Relaxed structures: Pbcm CaNb2O4(011) on P3221 SiO2(10-11)

1 cell of CaNb2O4(011) on 2 of SiO2(10-11), with [100] along [1-210]; the film is strained by +3.4% and −3.5% in the plane and −0.2% along its normal. The learned potential PET-MAD placed the film on the substrate, for up to three pairs of terminations. DFT then relaxed up to 6 Å on each side of the interface, with the rest of the substrate held and the rest of the film rigid, and the same atoms of each slab alone.

The interface (18 Ca, 36 Nb, 144 O and 36 Si atoms), relaxed in r2SCAN+rVV10:
234
Lattice="4.874 0 0 0 13.6808 0 0 0 60.48" pbc="T T F"
O 4.256 2.595 7.848
O 1.819 9.435 7.848
Si 3.633 3.105 9.141
Si 1.196 9.945 9.141
O 3.651 4.836 9.341
O 1.214 11.677 9.341
O 2.072 2.795 9.529
O 4.509 9.635 9.529
Si 3.029 5.871 10.304
Si 0.592 12.712 10.304
O 1.151 0.482 10.399
O 3.588 7.322 10.399
O 4.458 2.668 10.537
O 2.021 9.509 10.537
Si 1.095 2.146 10.59
Si 3.532 8.986 10.59
O 1.733 5.514 11.146
O 4.17 12.354 11.146
O 1.631 2.411 12.098
O 4.068 9.251 12.098
Si 1.123 5.906 12.62
Si 3.56 12.747 12.62
O 3.544 0.659 12.723
O 4.487 5.304 12.715
O 1.107 7.499 12.723
O 2.05 12.145 12.715
Si 2.595 1.862 13.249
Si 0.158 8.702 13.249
O 2.075 5.252 13.735
O 4.512 12.092 13.735
O 3.544 3.045 13.794
O 1.107 9.886 13.794
Si 3.569 4.657 13.921
Si 1.132 11.497 13.921
O 1.675 1.264 14.431
O 4.112 8.105 14.431
O 4.112 5.041 15.389
O 1.675 11.881 15.389
Si 1.132 1.648 15.899
Si 3.569 8.488 15.899
O 1.107 3.26 16.026
O 3.544 10.1 16.026
O 4.529 1.033 16.094
O 2.092 7.874 16.094
Si 0.173 4.455 16.571
Si 2.61 11.295 16.571
O 2.092 1.036 17.048
O 4.529 7.876 17.048
O 1.107 5.65 17.116
O 3.544 12.49 17.116
Si 3.569 0.421 17.243
Si 1.132 7.262 17.243
O 4.112 3.869 17.753
O 1.675 10.709 17.753
O 4.112 0.805 18.711
O 1.675 7.645 18.711
Si 3.569 4.253 19.221
Si 1.132 11.093 19.221
O 3.544 5.864 19.348
O 1.107 12.705 19.348
O 2.092 3.638 19.416
O 4.529 10.478 19.416
Si 0.173 0.219 19.892
Si 2.61 7.059 19.892
O 1.107 1.414 20.438
O 4.529 3.641 20.369
O 3.544 8.255 20.438
O 2.092 10.481 20.369
Si 1.132 3.026 20.564
Si 3.569 9.866 20.564
O 1.675 6.474 21.074
O 4.112 13.314 21.074
O 1.675 3.41 22.032
O 4.112 10.25 22.032
Si 3.575 13.675 22.547
O 3.564 1.606 22.615
Si 1.119 6.815 22.557
O 4.518 6.187 22.676
O 0.994 8.418 22.79
O 2.114 13.021 22.78
Si 2.668 2.829 23.159
Si 0.055 9.625 23.296
O 3.595 4.001 23.739
O 2.108 6.2 23.669
O 4.538 13.051 23.688
O 1.035 10.795 23.829
Si 3.602 5.62 23.886
Si 1.125 12.408 23.903
O 1.693 2.235 24.277
O 3.937 9.146 24.506
O 4.21 6.027 25.314
O 1.643 12.748 25.394
O 4.443 1.788 25.542
Si 1.009 2.542 25.684
Si 3.395 9.184 26.036
O 0.881 4.06 26.152
O 2.071 8.268 26.279
O 3.048 10.724 26.442
Si 4.432 5.035 26.688
Si 2.454 12.198 26.68
Si 3.547 1.27 26.763
O 2.008 1.769 26.754
O 3.701 13.292 26.839
O 4.509 8.711 27.127
Si 0.992 7.834 27.432
O 0.589 6.233 27.571
O 1.574 12.319 28.017
O 4.249 1.726 28.136
Nb 0.054 13.546 28.832
Ca 2.665 3.117 29.013
O 1.481 8.094 28.952
O 1.607 0.945 29.44
O 4.037 11.707 29.365
O 4.048 4.977 29.488
Ca 3.223 9.444 29.832
Nb 0.706 6.167 29.882
Nb 2.415 12.84 30.035
O 1.622 4.417 30.541
O 4.072 0.256 30.627
O 4.102 7.324 30.596
O 1.652 10.96 30.662
Nb 3.29 5.465 31.266
Nb 4.867 12.082 31.278
O 1.623 6.594 31.767
O 4.102 3.558 31.919
O 1.591 13.266 31.911
O 4.05 10.233 31.96
Ca 0.113 1.374 32.413
Nb 0.856 4.718 32.528
Ca 0.109 8.066 32.577
Nb 2.413 11.451 32.574
O 1.645 2.851 33.219
O 4.102 5.898 33.199
O 4.048 12.669 33.165
O 1.582 9.651 33.29
Nb 3.292 3.96 33.824
Nb 4.844 10.829 33.885
O 1.688 5.11 34.434
O 4.027 8.924 34.544
O 1.597 11.98 34.453
O 4.105 2.067 34.582
Nb 0.874 3.297 35.164
Ca 3.139 6.751 35.176
Nb 2.388 10.138 35.162
Ca 3.138 13.517 35.157
O 4.101 4.525 35.744
O 4.024 11.348 35.784
O 1.691 1.481 35.891
O 1.602 8.294 35.87
Nb 3.303 2.67 36.485
Nb 4.835 9.436 36.454
O 1.57 10.622 37.047
O 1.66 3.81 37.066
O 4.114 0.756 37.157
O 4.035 7.58 37.193
Nb 0.875 1.968 37.776
Ca 0.123 5.349 37.771
Nb 2.389 8.809 37.775
Ca 0.125 12.265 37.788
O 4.108 3.181 38.395
O 4.032 10.037 38.356
O 1.665 0.125 38.484
O 1.576 6.994 38.502
Nb 3.302 1.267 39.066
Nb 4.835 8.181 39.096
O 1.688 2.454 39.659
O 1.597 9.324 39.678
O 4.027 6.268 39.769
O 4.105 13.091 39.807
Nb 0.874 0.641 40.389
Ca 3.139 4.095 40.401
Nb 2.388 7.482 40.387
Ca 3.138 10.861 40.382
O 4.101 1.869 40.969
O 4.024 8.692 41.009
O 1.602 5.638 41.094
O 1.691 12.506 41.116
Nb 3.303 0.014 41.709
Nb 4.835 6.78 41.678
O 1.66 1.154 42.291
O 1.57 7.966 42.271
O 4.035 4.924 42.417
O 4.114 11.781 42.382
Ca 0.123 2.693 42.995
Nb 2.389 6.154 43
Ca 0.125 9.609 43.013
Nb 0.875 12.993 43
O 4.108 0.525 43.62
O 4.032 7.381 43.581
O 1.576 4.338 43.726
O 1.665 11.15 43.709
Nb 4.835 5.525 44.321
Nb 3.302 12.292 44.291
O 1.597 6.668 44.903
O 1.688 13.479 44.884
O 4.027 3.612 44.993
O 4.105 10.436 45.032
Ca 3.139 1.439 45.625
Nb 2.388 4.826 45.612
Ca 3.138 8.205 45.606
Nb 0.874 11.666 45.614
O 4.024 6.036 46.234
O 4.101 12.893 46.194
O 1.602 2.982 46.319
O 1.691 9.85 46.34
Nb 4.854 4.109 46.896
Nb 3.302 11.012 46.946
O 1.595 5.285 47.512
O 1.663 12.138 47.548
O 4.063 2.235 47.613
O 4.11 9.084 47.598
Nb 2.416 3.458 48.211
Ca 0.114 6.902 48.186
Nb 0.875 10.292 48.213
Ca 0.117 13.655 48.237
O 4.07 4.66 48.82
O 1.616 1.62 48.902
O 4.106 11.465 48.875
O 1.622 8.409 48.983
Nb 4.866 2.792 49.504
Nb 3.284 9.498 49.547
O 1.64 3.934 50.136
O 1.681 10.67 50.154
O 4.054 0.872 50.274
O 4.163 7.518 50.281
Nb 0.633 8.982 50.749
Nb 2.414 2.051 50.792
Ca 3.317 5.351 50.836
Ca 3.146 12.289 50.889
O 1.563 0.166 51.447
O 4.04 3.177 51.433
O 4.114 10.15 51.406
Nb 0.253 1.509 52.052
O 1.668 2.527 52.692

The strained slab of Pbcm CaNb2O4(011) alone (18 Ca, 36 Nb and 72 O atoms), relaxed in r2SCAN+rVV10:
126
Lattice="4.874 0 0 0 13.6808 0 0 0 38.4" pbc="T T F"
O 1.529 12.399 6.894
Nb 0.188 13.487 7.566
O 1.446 1.159 8.133
O 4.158 4.759 8.199
O 4.049 11.726 8.203
Ca 3.105 2.644 8.677
Ca 3.335 9.611 8.741
Nb 2.446 12.904 8.731
Nb 0.653 5.973 8.828
O 4.281 7.448 9.292
O 4.035 0.379 9.397
O 1.647 4.244 9.481
O 1.659 11.009 9.453
Nb 3.225 5.439 10.002
Nb 4.873 12.17 10.076
O 1.616 6.524 10.646
O 4.057 3.483 10.716
O 1.61 13.344 10.674
O 4.056 10.303 10.775
Ca 0.118 1.309 11.341
Nb 0.833 4.677 11.369
Ca 0.113 8.057 11.394
Nb 2.407 11.516 11.367
O 4.062 5.888 11.981
O 4.052 12.726 11.979
O 1.637 2.837 12.058
O 1.575 9.69 12.082
Nb 3.277 3.964 12.638
Nb 4.839 10.861 12.691
O 1.677 5.125 13.248
O 1.587 11.996 13.267
O 4.094 2.082 13.396
O 4.016 8.94 13.358
Nb 0.863 3.313 13.978
Ca 3.128 6.767 13.99
Nb 2.377 10.153 13.976
Ca 3.128 13.533 13.971
O 4.09 4.54 14.558
O 4.013 11.364 14.599
O 1.68 1.496 14.705
O 1.591 8.31 14.684
Nb 3.292 2.685 15.299
Nb 4.824 9.452 15.268
O 1.649 3.826 15.88
O 1.559 10.638 15.861
O 4.103 0.772 15.972
O 4.024 7.595 16.007
Nb 0.864 1.984 16.59
Ca 0.112 5.364 16.585
Nb 2.378 8.825 16.59
Ca 0.114 12.281 16.603
O 4.097 3.196 17.21
O 4.021 10.052 17.171
O 1.654 0.141 17.299
O 1.565 7.009 17.316
Nb 3.291 1.283 17.88
Nb 4.824 8.197 17.911
O 1.677 2.469 18.473
O 1.587 9.34 18.492
O 4.016 6.284 18.583
O 4.094 13.107 18.621
Nb 0.863 0.657 19.203
Ca 3.128 4.111 19.215
Nb 2.377 7.497 19.201
Ca 3.128 10.877 19.196
O 4.09 1.884 19.783
O 4.013 8.708 19.823
O 1.591 5.654 19.909
O 1.68 12.521 19.93
Nb 3.292 0.029 20.524
Nb 4.824 6.796 20.492
O 1.649 1.17 21.105
O 1.559 7.982 21.085
O 4.024 4.94 21.232
O 4.103 11.797 21.196
Ca 0.112 2.708 21.81
Nb 2.378 6.169 21.814
Ca 0.114 9.625 21.827
Nb 0.864 13.009 21.814
O 4.097 0.54 22.434
O 4.021 7.396 22.395
O 1.565 4.353 22.541
O 1.654 11.166 22.523
Nb 4.824 5.541 23.135
Nb 3.291 12.308 23.105
O 1.587 6.684 23.717
O 1.677 13.494 23.698
O 4.016 3.628 23.808
O 4.094 10.451 23.846
Ca 3.128 1.455 24.439
Nb 2.377 4.841 24.426
Ca 3.128 8.221 24.421
Nb 0.863 11.682 24.428
O 4.013 6.052 25.048
O 4.09 12.909 25.008
O 1.591 2.998 25.134
O 1.68 9.865 25.155
Nb 4.843 4.125 25.711
Nb 3.291 11.027 25.76
O 1.584 5.301 26.326
O 4.052 2.25 26.427
O 4.099 9.099 26.412
O 1.652 12.154 26.362
Nb 2.405 3.474 27.025
Ca 0.103 6.918 27
Nb 0.864 10.307 27.027
Ca 0.106 13.67 27.051
O 4.059 4.675 27.634
O 1.605 1.635 27.716
O 4.095 11.48 27.69
O 1.611 8.425 27.797
Nb 4.855 2.808 28.319
Nb 3.273 9.513 28.361
O 1.629 3.95 28.951
O 1.67 10.686 28.968
O 4.043 0.887 29.088
O 4.153 7.534 29.095
Nb 2.403 2.066 29.606
Ca 3.306 5.366 29.65
Nb 0.622 8.998 29.563
Ca 3.135 12.304 29.703
O 4.029 3.193 30.247
O 4.103 10.165 30.22
O 1.552 0.182 30.261
Nb 0.242 1.525 30.866
O 1.657 2.542 31.506

The interface (18 Ca, 36 Nb, 144 O and 36 Si atoms), relaxed in r2SCAN+rVV10:
234
Lattice="4.874 0 0 0 13.6808 0 0 0 56" pbc="T T F"
O 3.217 0.142 6.505
O 0.78 6.982 6.505
O 3.18 5.485 6.652
O 0.743 12.325 6.652
Si 2.142 6.693 7.115
Si 4.579 13.533 7.115
O 1.702 3.316 7.237
O 4.139 10.157 7.237
Si 2.88 4.304 7.695
Si 0.443 11.144 7.695
O 0.51 1.047 7.849
O 2.947 7.887 7.849
Si 0.67 2.579 8.243
Si 3.107 9.419 8.243
O 4.133 3.442 8.259
O 1.696 10.282 8.259
O 1.983 5.482 8.694
O 4.42 12.323 8.694
O 1.455 2.608 9.692
O 3.892 9.449 9.692
O 3.413 0.697 10.063
Si 1.172 5.924 10.084
O 0.976 7.538 10.063
Si 3.609 12.764 10.084
O 4.59 5.261 10.285
O 2.153 12.101 10.285
Si 2.519 1.904 10.702
Si 0.082 8.745 10.702
O 3.544 3.045 11.281
O 2.13 5.372 11.26
O 1.107 9.886 11.281
O 4.567 12.213 11.26
Si 3.569 4.657 11.408
Si 1.132 11.497 11.408
O 1.675 1.264 11.918
O 4.112 8.105 11.918
O 4.112 5.041 12.876
O 1.675 11.881 12.876
Si 1.132 1.648 13.386
Si 3.569 8.488 13.386
O 1.107 3.26 13.512
O 3.544 10.1 13.512
O 4.529 1.033 13.581
O 2.092 7.874 13.581
Si 0.173 4.455 14.057
Si 2.61 11.295 14.057
O 2.092 1.036 14.534
O 4.529 7.876 14.534
O 1.107 5.65 14.602
O 3.544 12.49 14.602
Si 3.569 0.421 14.729
Si 1.132 7.262 14.729
O 4.112 3.869 15.239
O 1.675 10.709 15.239
O 4.112 0.805 16.197
O 1.675 7.645 16.197
Si 3.569 4.253 16.707
Si 1.132 11.093 16.707
O 3.544 5.864 16.834
O 1.107 12.705 16.834
O 2.092 3.638 16.902
O 4.529 10.478 16.902
Si 0.173 0.219 17.379
Si 2.61 7.059 17.379
O 1.107 1.414 17.924
O 4.529 3.641 17.856
O 3.544 8.255 17.924
O 2.092 10.481 17.856
Si 1.132 3.026 18.051
Si 3.569 9.866 18.051
O 1.675 6.474 18.561
O 4.112 13.314 18.561
O 1.675 3.41 19.519
O 4.112 10.25 19.519
Si 3.626 0.01 20.044
O 3.654 1.633 20.036
Si 1.121 6.851 20.042
O 4.542 6.194 20.256
O 0.989 8.446 20.288
O 2.158 13.066 20.272
Si 2.694 2.784 20.601
Si 0.084 9.695 20.783
O 3.568 3.985 21.218
O 2.115 6.256 21.164
O 4.593 13.101 21.188
O 1.079 10.853 21.301
Si 3.557 5.588 21.382
Si 1.185 12.474 21.425
O 1.783 2.079 21.716
O 3.949 9.263 21.999
O 4.034 5.915 22.902
O 1.748 12.82 22.882
Si 1.248 2.613 23.119
O 1.192 4.256 23.15
O 4.66 1.982 23.326
Si 3.38 9.307 23.513
O 2.128 8.274 23.701
Si 0.056 5.08 23.967
O 2.9 10.747 24.034
Si 2.558 12.352 24.205
O 2.225 2.182 24.318
O 3.904 13.181 24.385
O 4.545 8.791 24.548
Si 3.801 2.275 24.709
Si 1.02 7.914 24.818
O 4.152 3.959 24.854
O 0.74 6.275 24.901
O 1.562 12.569 25.502
Nb 4.803 0.114 26.101
O 1.37 8.229 26.367
O 1.443 1.24 26.771
O 3.969 12.054 26.898
O 4.149 5.309 27.005
Ca 4.771 9.858 27.239
Ca 0.131 3.092 27.343
Nb 2.296 13.185 27.441
Nb 0.764 6.466 27.46
O 3.951 0.728 27.964
O 1.632 4.674 28.076
O 4.149 7.639 28.14
O 1.485 11.361 28.154
Nb 3.304 5.737 28.748
Nb 4.771 12.568 28.766
O 1.67 6.89 29.291
O 1.543 0.014 29.361
O 4.078 3.83 29.423
O 3.972 10.655 29.394
Ca 3.104 1.557 29.99
Nb 0.843 5.043 30.041
Nb 2.334 11.842 30.042
Ca 3.136 8.523 30.051
O 1.651 3.207 30.731
O 4.072 6.251 30.672
O 1.549 9.996 30.748
O 3.967 13.058 30.682
Nb 4.787 11.138 31.328
Nb 3.26 4.368 31.355
O 1.619 5.498 31.943
O 1.529 12.308 31.924
O 4.064 2.442 32.034
O 3.986 9.265 32.072
Ca 0.079 7.035 32.647
Ca 0.078 0.269 32.666
Nb 0.829 3.655 32.652
Nb 2.343 10.496 32.654
O 3.99 11.723 33.234
O 4.067 4.866 33.274
O 1.615 1.812 33.36
O 1.526 8.679 33.381
Nb 3.256 2.954 33.943
Nb 4.788 9.868 33.974
O 1.647 4.14 34.536
O 3.977 7.955 34.647
O 1.557 11.009 34.556
O 4.056 1.098 34.682
Nb 0.828 2.327 35.265
Ca 3.092 5.783 35.278
Nb 2.342 9.167 35.265
Ca 3.094 12.547 35.261
O 4.059 3.554 35.846
O 3.983 10.379 35.885
O 1.641 0.511 35.991
O 1.552 7.324 35.974
Nb 3.256 1.699 36.586
Nb 4.789 8.466 36.556
O 1.529 9.652 37.149
O 1.619 2.842 37.168
O 3.986 6.609 37.297
O 4.064 13.467 37.258
Nb 0.829 0.999 37.877
Ca 0.079 4.379 37.871
Nb 2.343 7.84 37.879
Ca 0.078 11.294 37.89
O 4.067 2.21 38.499
O 3.99 9.067 38.459
O 1.526 6.023 38.605
O 1.615 12.837 38.584
Nb 3.256 0.298 39.168
Nb 4.788 7.212 39.199
O 1.647 1.484 39.761
O 1.557 8.353 39.781
O 3.977 5.299 39.872
O 4.056 12.122 39.907
Ca 3.092 3.127 40.503
Nb 2.342 6.511 40.49
Ca 3.094 9.891 40.485
Nb 0.828 13.352 40.49
O 4.059 0.898 41.071
O 3.983 7.723 41.11
O 1.552 4.668 41.199
O 1.641 11.536 41.216
Nb 4.789 5.81 41.781
Nb 3.256 12.724 41.811
O 1.619 0.186 42.392
O 1.529 6.996 42.373
O 3.986 3.953 42.521
O 4.064 10.811 42.483
Ca 0.079 1.723 43.096
Nb 2.343 5.184 43.103
Ca 0.078 8.638 43.115
Nb 0.829 12.024 43.101
O 3.99 6.411 43.683
O 4.067 13.235 43.724
O 1.526 3.368 43.83
O 1.615 10.181 43.809
Nb 4.778 4.528 44.427
Nb 3.253 11.309 44.397
O 1.53 5.659 45.019
O 1.638 12.477 45.019
O 3.947 2.609 45.077
O 4.057 9.444 45.082
Ca 3.112 0.414 45.735
Nb 2.31 3.81 45.716
Ca 3.098 7.152 45.668
Nb 0.836 10.635 45.716
O 4.062 11.842 46.336
O 1.519 1.936 46.429
O 3.953 4.982 46.357
O 1.661 8.791 46.416
Nb 4.747 3.078 46.986
Nb 3.304 9.954 46.982
O 4.074 8.03 47.513
O 1.483 4.242 47.626
O 1.642 10.953 47.706
O 3.967 1.211 47.787
Nb 0.736 9.076 48.244
Nb 2.272 2.411 48.324
Ca 4.813 5.882 48.436
Ca 0.101 12.484 48.371
O 4.198 10.324 48.832
O 3.941 3.574 48.929
O 1.377 0.589 49.178
O 1.235 7.55 49.163
Nb 0.031 1.905 49.562

The strained slab of Pbcm CaNb2O4(011) alone (18 Ca, 36 Nb and 72 O atoms), relaxed in r2SCAN+rVV10:
126
Lattice="4.874 0 0 0 13.6808 0 0 0 38.4" pbc="T T F"
Nb 4.78 0.083 7.494
O 1.135 8.119 7.803
O 1.232 1.39 7.875
O 4.138 5.371 8.237
O 3.882 12.049 8.185
Ca 4.773 9.794 8.616
Ca 0.059 3.233 8.694
Nb 2.229 13.235 8.73
Nb 0.71 6.627 8.81
O 3.883 0.751 9.276
O 1.596 4.709 9.371
O 1.429 11.415 9.439
O 4.054 7.654 9.572
Nb 3.254 5.748 10.066
Nb 4.707 12.589 10.082
O 1.484 0.069 10.642
O 4.021 3.838 10.735
O 1.611 6.905 10.656
O 3.917 10.687 10.724
Ca 3.06 1.585 11.327
Nb 0.788 5.055 11.361
Ca 3.05 8.523 11.409
Nb 2.276 11.876 11.353
O 4.012 6.249 12.001
O 3.912 13.081 11.993
O 1.601 3.211 12.054
O 1.49 10.029 12.061
Nb 4.734 11.162 12.649
Nb 3.206 4.383 12.675
O 1.477 12.329 13.244
O 1.568 5.519 13.263
O 4.013 2.463 13.354
O 3.934 9.286 13.392
Ca 0.026 0.289 13.986
Nb 0.778 3.676 13.973
Ca 0.027 7.055 13.967
Nb 2.292 10.516 13.974
O 4.015 4.886 14.595
O 3.939 11.744 14.554
O 1.564 1.832 14.68
O 1.475 8.7 14.701
Nb 3.205 2.975 15.264
Nb 4.737 9.889 15.295
O 1.596 4.16 15.857
O 1.505 11.029 15.877
O 4.004 1.118 16.003
O 3.926 7.975 15.967
Nb 0.777 2.348 16.586
Ca 3.041 5.803 16.599
Nb 2.291 9.187 16.586
Ca 3.043 12.568 16.581
O 4.008 3.575 17.166
O 3.932 10.4 17.206
O 1.59 0.532 17.312
O 1.501 7.344 17.294
Nb 3.204 1.719 17.907
Nb 4.738 8.486 17.876
O 1.568 2.862 18.488
O 1.477 9.673 18.469
O 3.934 6.63 18.617
O 4.013 13.487 18.579
Nb 0.778 1.02 19.197
Ca 0.027 4.399 19.192
Nb 2.292 7.86 19.199
Ca 0.026 11.314 19.211
O 4.015 2.23 19.819
O 3.939 9.088 19.779
O 1.475 6.044 19.926
O 1.564 12.857 19.905
Nb 3.205 0.319 20.489
Nb 4.737 7.233 20.52
O 1.596 1.505 21.081
O 1.505 8.373 21.101
O 3.926 5.319 21.192
O 4.004 12.143 21.228
Ca 3.041 3.147 21.823
Nb 2.291 6.531 21.811
Ca 3.043 9.912 21.806
Nb 0.777 13.373 21.81
O 4.008 0.919 22.391
O 3.932 7.744 22.43
O 1.501 4.688 22.519
O 1.59 11.557 22.537
Nb 4.738 5.83 23.101
Nb 3.204 12.744 23.131
O 1.568 0.207 23.713
O 1.477 7.017 23.694
O 3.934 3.974 23.842
O 4.013 10.831 23.804
Ca 0.027 1.744 24.417
Nb 2.292 5.204 24.424
Ca 0.026 8.658 24.436
Nb 0.778 12.045 24.422
O 3.939 6.432 25.004
O 4.015 13.255 25.044
O 1.564 10.201 25.13
O 1.475 3.388 25.151
Nb 4.726 4.549 25.748
Nb 3.202 11.33 25.717
O 1.479 5.68 26.34
O 1.587 12.498 26.34
O 3.896 2.63 26.398
O 4.006 9.464 26.403
Nb 2.259 3.831 27.036
Ca 3.047 7.173 26.989
Nb 0.785 10.655 27.037
Ca 3.061 0.435 27.055
O 3.901 5.003 27.678
O 1.61 8.812 27.737
O 4.011 11.863 27.656
O 1.468 1.957 27.75
Nb 4.695 3.099 28.306
Nb 3.253 9.974 28.303
O 4.022 8.05 28.834
O 1.432 4.262 28.946
O 1.59 10.973 29.027
O 3.916 1.232 29.107
Nb 2.221 2.431 29.645
Nb 0.685 9.096 29.564
Ca 0.05 12.504 29.691
Ca 4.762 5.903 29.756
O 3.889 3.595 30.249
O 4.147 10.345 30.153
O 1.325 0.61 30.498
O 1.184 7.571 30.483
Nb 4.854 1.926 30.882

The interface (18 Ca, 36 Nb, 144 O and 36 Si atoms), relaxed in r2SCAN+rVV10:
234
Lattice="4.874 0 0 0 13.6808 0 0 0 57.6" pbc="T T F"
O 3.217 0.142 7.04
O 0.78 6.982 7.04
O 3.18 5.485 7.187
O 0.743 12.325 7.187
Si 2.142 6.693 7.651
Si 4.579 13.533 7.651
O 1.702 3.316 7.772
O 4.139 10.157 7.772
Si 2.88 4.304 8.23
Si 0.443 11.144 8.23
O 0.51 1.047 8.385
O 2.947 7.887 8.385
Si 0.67 2.579 8.778
O 4.133 3.442 8.794
Si 3.107 9.419 8.778
O 1.696 10.282 8.794
O 1.983 5.482 9.229
O 4.42 12.323 9.229
O 1.455 2.608 10.227
O 3.892 9.449 10.227
O 3.413 0.697 10.598
Si 1.172 5.924 10.619
O 0.976 7.538 10.598
Si 3.609 12.764 10.619
O 4.59 5.261 10.82
O 2.153 12.101 10.82
Si 2.519 1.904 11.237
Si 0.082 8.745 11.237
O 3.544 3.045 11.816
O 2.13 5.372 11.795
O 1.107 9.886 11.816
O 4.567 12.213 11.795
Si 3.569 4.657 11.943
Si 1.132 11.497 11.943
O 1.675 1.264 12.453
O 4.112 8.105 12.453
O 4.112 5.041 13.411
O 1.675 11.881 13.411
Si 1.132 1.648 13.921
Si 3.569 8.488 13.921
O 1.107 3.26 14.048
O 3.544 10.1 14.048
O 4.529 1.033 14.116
O 2.092 7.874 14.116
Si 0.173 4.455 14.593
Si 2.61 11.295 14.593
O 2.092 1.036 15.069
O 1.107 5.65 15.138
O 4.529 7.876 15.069
O 3.544 12.49 15.138
Si 3.569 0.421 15.264
Si 1.132 7.262 15.264
O 4.112 3.869 15.774
O 1.675 10.709 15.774
O 4.112 0.805 16.733
O 1.675 7.645 16.733
Si 3.569 4.253 17.243
Si 1.132 11.093 17.243
O 2.092 3.638 17.438
O 3.544 5.864 17.369
O 4.529 10.478 17.438
O 1.107 12.705 17.369
Si 0.173 0.219 17.914
Si 2.61 7.059 17.914
O 4.529 3.641 18.391
O 2.092 10.481 18.391
O 1.107 1.414 18.459
O 3.544 8.255 18.459
Si 1.132 3.026 18.586
Si 3.569 9.866 18.586
O 1.675 6.474 19.096
O 4.112 13.314 19.096
O 1.675 3.41 20.054
O 4.112 10.25 20.054
O 3.796 1.747 20.53
Si 3.733 0.13 20.587
Si 1.104 6.944 20.553
O 4.456 6.467 20.778
O 1.104 8.546 20.82
O 2.224 13.451 20.97
Si 2.777 2.854 21.117
Si 0.334 9.928 21.178
O 1.449 11.072 21.34
O 3.688 4.108 21.498
O 2.022 6.233 21.676
O 4.673 13.155 21.726
Si 3.523 5.665 21.826
Si 1.294 12.57 21.937
O 2.128 2.214 22.461
O 4.34 10.063 22.529
O 3.936 5.8 23.371
O 1.643 12.584 23.511
O 2.472 8.82 23.714
O 1.205 4.197 23.787
Si 1.708 2.675 23.951
Si 3.75 9.787 23.979
Si 0.196 5.294 24.399
O 0.528 1.725 24.465
O 1.061 6.673 24.619
Si 1.446 8.249 24.806
O 0.052 9.064 24.793
O 3.282 11.058 24.894
Si 2.473 12.509 24.91
O 3.6 13.668 24.891
O 2.939 2.545 25.02
Si 4.105 1.436 25.379
O 4.559 4.912 25.859
O 2.016 8.204 26.276
O 1.618 12.65 26.265
Nb 0.438 6.711 26.854
O 4.497 1.546 26.95
O 1.922 5.516 27.499
O 4.465 8.512 27.454
Ca 3.459 3.976 27.687
Ca 3.692 10.628 27.821
Nb 1.262 0.325 27.867
Nb 2.855 7.343 28.037
O 2.059 2.147 28.442
O 4.585 12.789 28.486
O 4.451 6.174 28.671
O 2.066 9.253 28.687
Nb 3.673 1.016 29.087
Nb 0.416 8.082 29.305
O 2.037 13.616 29.728
O 4.496 2.986 29.756
O 2.019 6.908 29.937
O 4.468 9.954 29.933
Nb 1.252 1.822 30.437
Ca 0.569 5.218 30.483
Ca 0.486 12.132 30.522
Nb 2.827 8.745 30.555
O 4.49 0.637 31.074
O 2.064 3.667 31.147
O 4.469 7.523 31.175
O 1.992 10.562 31.242
Nb 3.702 2.56 31.732
Nb 0.383 9.382 31.85
O 2.097 1.419 32.381
O 2.006 8.229 32.4
O 4.514 4.462 32.529
O 4.435 11.285 32.491
Nb 1.282 3.232 33.111
Ca 3.547 6.692 33.104
Nb 2.797 10.072 33.109
Ca 3.548 13.458 33.123
O 4.51 2.004 33.691
O 4.433 8.861 33.731
O 2.1 5.048 33.838
O 2.01 11.915 33.817
Nb 3.711 3.859 34.432
Nb 0.369 10.773 34.4
O 2.069 2.718 35.013
O 1.979 9.587 34.993
O 4.523 5.772 35.104
O 4.444 12.63 35.139
Ca 0.532 1.18 35.718
Nb 1.283 4.561 35.722
Ca 0.534 7.944 35.735
Nb 2.798 11.4 35.722
O 4.517 3.348 36.342
O 4.441 10.173 36.303
O 2.073 6.403 36.431
O 1.984 13.216 36.448
Nb 3.711 5.261 37.013
Nb 0.37 12.028 37.043
O 2.097 4.075 37.606
O 2.006 10.885 37.625
O 4.435 0.26 37.716
O 4.514 7.118 37.754
Ca 3.548 2.434 38.347
Nb 1.282 5.888 38.336
Ca 3.547 9.348 38.329
Nb 2.797 12.728 38.334
O 4.51 4.66 38.916
O 2.01 0.89 39.041
O 4.433 11.517 38.956
O 2.1 7.704 39.062
Nb 0.369 13.429 39.625
Nb 3.711 6.515 39.656
O 2.069 5.374 40.238
O 1.979 12.243 40.218
O 4.523 8.428 40.329
O 4.444 1.605 40.364
Nb 2.798 0.375 40.947
Ca 0.532 3.836 40.942
Nb 1.283 7.216 40.947
Ca 0.534 10.601 40.96
O 4.441 12.829 41.528
O 4.517 6.004 41.567
O 1.984 2.191 41.673
O 2.073 9.059 41.656
Nb 3.711 7.917 42.238
Nb 0.37 1.004 42.268
O 2.097 6.731 42.83
O 2.006 13.541 42.849
O 4.435 2.916 42.94
O 4.514 9.774 42.978
Nb 2.797 1.703 43.559
Ca 3.548 5.09 43.572
Nb 1.282 8.543 43.56
Ca 3.547 12.004 43.553
O 4.51 7.316 44.14
O 4.433 0.493 44.181
O 2.01 3.546 44.266
O 2.1 10.36 44.287
Nb 0.388 2.42 44.843
Nb 3.711 9.198 44.893
O 2.004 1.244 45.459
O 2.071 8.071 45.495
O 4.519 11.126 45.545
O 4.472 4.294 45.56
Ca 0.523 13.307 46.133
Nb 2.825 3.07 46.158
Ca 0.526 6.555 46.184
Nb 1.284 9.918 46.159
O 4.479 1.869 46.766
O 2.025 4.909 46.849
O 4.515 8.745 46.822
O 2.031 11.8 46.929
Nb 0.401 3.736 47.451
Nb 3.693 10.712 47.493
O 2.049 2.594 48.083
O 2.089 9.539 48.101
O 4.463 5.657 48.221
O 4.572 12.691 48.228
Nb 2.822 4.478 48.739
Nb 1.042 11.227 48.696
Ca 3.726 1.178 48.782
Ca 3.555 7.921 48.836
O 4.449 3.352 49.379
O 1.972 6.363 49.394
O 4.522 10.06 49.353
Nb 0.661 5.019 49.999
O 2.076 4.002 50.639
